Relaxed surfaces of MgHf15N8C8 (P1)

Miller indices refer to the conventional cell with roughly a = 6.4 Å, b = 6.4 Å, c = 9.0 Å, alpha = 90.0°, beta = 90.0°, gamma = 90.0°. A slab's termination, or an adsorbate's site, needn't be the most stable one. Unless it was free, the lattice is the bulk crystal's, which may come from another functional.

A (001) slab (8 C, 15 Hf, 1 Mg and 8 N atoms), relaxed in RPBE with the first 16 atoms held:
32
Lattice="6.5407 0 0 -0.0071 6.5398 0 0 0 21.9964" pbc="T T F"
C 4.878 4.866 6.239
N 1.652 1.662 6.266
N 4.886 1.686 6.294
N 1.666 4.86 6.294
Mg 6.524 6.528 6.31
Hf 3.269 3.271 6.37
Hf 6.514 3.278 6.387
Hf 3.271 6.52 6.372
N -0.003 3.27 8.541
N 0.005 0.004 8.565
Hf 1.643 1.626 8.587
Hf 4.895 1.628 8.595
C 3.268 3.269 8.561
Hf 1.641 4.912 8.595
Hf 4.892 4.912 8.558
C 3.265 6.539 8.555
Hf 0.016 0.014 10.873
Hf 3.26 0.012 10.857
C 1.633 1.636 10.916
C 4.906 1.637 10.922
Hf 0.011 3.258 10.866
Hf 3.256 3.258 10.861
C 1.631 4.904 10.922
N 4.903 4.905 10.941
Hf 1.619 1.637 13.116
Hf 4.912 1.635 13.114
Hf 1.623 4.906 13.113
Hf 4.922 4.905 13.094
N 3.273 3.277 13.207
N 3.27 6.533 13.233
C 6.529 6.536 13.239
C 6.532 3.276 13.258

A (001) slab (8 C, 15 Hf, 1 Mg and 8 N atoms), relaxed in RPBE with the first 16 atoms held:
32
Lattice="6.5407 0 0 -0.0071 6.5398 0 0 0 21.9964" pbc="T T F"
C 6.53 3.277 6.236
N 3.273 3.278 6.287
N 3.27 6.532 6.262
C 6.527 6.535 6.254
Hf 1.618 1.635 6.387
Hf 4.913 1.634 6.387
Hf 1.621 4.907 6.387
Hf 4.92 4.905 6.408
Hf 0.01 0.008 8.602
Hf 3.266 0.007 8.614
C 1.635 1.636 8.602
C 4.905 1.635 8.602
Hf 0.005 3.264 8.598
Hf 3.26 3.262 8.609
C 1.631 4.905 8.602
N 4.9 4.904 8.601
N 0.002 0.001 10.909
Hf 1.639 1.613 10.895
Hf 4.896 1.617 10.895
C 3.267 3.269 10.947
Hf 1.64 4.923 10.895
Hf 4.899 4.929 10.917
N 6.536 3.272 10.994
C 3.267 6.538 10.966
Hf 3.269 3.272 13.124
Hf 6.513 3.278 13.12
Hf 3.271 6.518 13.135
N 1.65 1.663 13.231
N 4.888 1.688 13.202
N 1.67 4.867 13.201
Mg 6.526 6.53 13.193
C 4.879 4.87 13.257

A (001) slab with C added as an adsorbate (9 C, 15 Hf, 1 Mg and 8 N atoms), relaxed in RPBE with the first 16 atoms held:
33
Lattice="-0.0071 6.5398 0 -6.5407 0 0 0 0 21.9964" pbc="T T F"
C -0.011 3.277 6.236
N -3.268 3.278 6.287
N -3.271 6.532 6.262
C -0.013 6.535 6.254
Hf -4.923 1.635 6.387
Hf -1.628 1.634 6.387
Hf -4.92 4.907 6.387
Hf -1.62 4.905 6.408
Hf -6.531 0.008 8.602
Hf -3.275 0.007 8.614
C -4.905 1.636 8.602
C -1.636 1.635 8.602
Hf -6.536 3.264 8.598
Hf -3.281 3.262 8.609
C -4.909 4.905 8.602
N -1.64 4.904 8.601
N -6.528 0.006 10.905
Hf -4.905 1.634 10.874
Hf -1.654 1.629 10.9
Hf -4.902 4.914 10.896
Hf -1.637 4.92 10.941
C -3.282 0.008 10.964
N -6.533 3.26 10.981
C -3.278 3.268 10.957
Hf -3.318 0.013 13.137
Mg -6.481 0.051 13.146
C -1.587 4.956 13.149
N -1.673 1.616 13.175
Hf -3.335 3.235 13.175
Hf -0.013 3.236 13.172
N -4.904 4.85 13.197
N -4.894 1.648 13.251
C -1.705 4.43 14.393

A (001) slab with C added as an adsorbate (9 C, 15 Hf, 1 Mg and 8 N atoms), relaxed in RPBE with the first 16 atoms held:
33
Lattice="-0.0071 6.5398 0 -6.5407 0 0 0 0 21.9964" pbc="T T F"
C -1.662 4.866 6.239
N -4.889 1.662 6.266
N -1.655 1.686 6.294
N -4.875 4.86 6.294
Mg -0.017 6.528 6.31
Hf -3.272 3.271 6.37
Hf -0.027 3.278 6.387
Hf -3.27 6.52 6.372
N -6.543 3.27 8.541
N -6.535 0.004 8.565
Hf -4.897 1.626 8.587
Hf -1.645 1.628 8.595
C -3.273 3.269 8.561
Hf -4.899 4.912 8.595
Hf -1.649 4.912 8.558
C -3.275 6.539 8.555
Hf -3.276 0.007 10.849
Hf -6.524 0.011 10.876
C -4.902 1.628 10.913
C -1.639 1.627 10.92
Hf -6.534 3.261 10.88
Hf -3.283 3.257 10.87
C -4.902 4.911 10.919
N -1.646 4.912 10.932
C -0.004 3.268 13.024
Hf -4.893 1.609 13.142
Hf -1.663 1.596 13.141
Hf -4.884 4.947 13.146
Hf -1.64 4.934 13.136
C -0.004 0 13.239
N -3.265 3.281 13.201
N -3.27 6.535 13.248
C -0.023 3.326 14.372
